Relaxed crystal structures

AcCo2P2 (I4/mmm), relaxed in r2SCAN:
{"group": "I4/mmm", "cell": {"a": 3.832, "c": 11.514}, "sites": [["Ac", "2a", 0, 0, 0], ["Co", "4d", 0, 0.5, 0.25], ["P", "4e", 0, 0, 0.3453]]}

Co2TlP2 (I4/mmm), relaxed in r2SCAN:
{"group": "I4/mmm", "cell": {"a": 3.621, "c": 13.411}, "sites": [["Tl", "2a", 0, 0, 0], ["Co", "4d", 0, 0.5, 0.25], ["P", "4e", 0, 0, 0.34]]}

Co2PbP2 (I4/mmm), relaxed in r2SCAN:
{"group": "I4/mmm", "cell": {"a": 3.752, "c": 11.735}, "sites": [["Pb", "2a", 0, 0, 0], ["Co", "4d", 0, 0.5, 0.25], ["P", "4e", 0, 0, 0.3459]]}
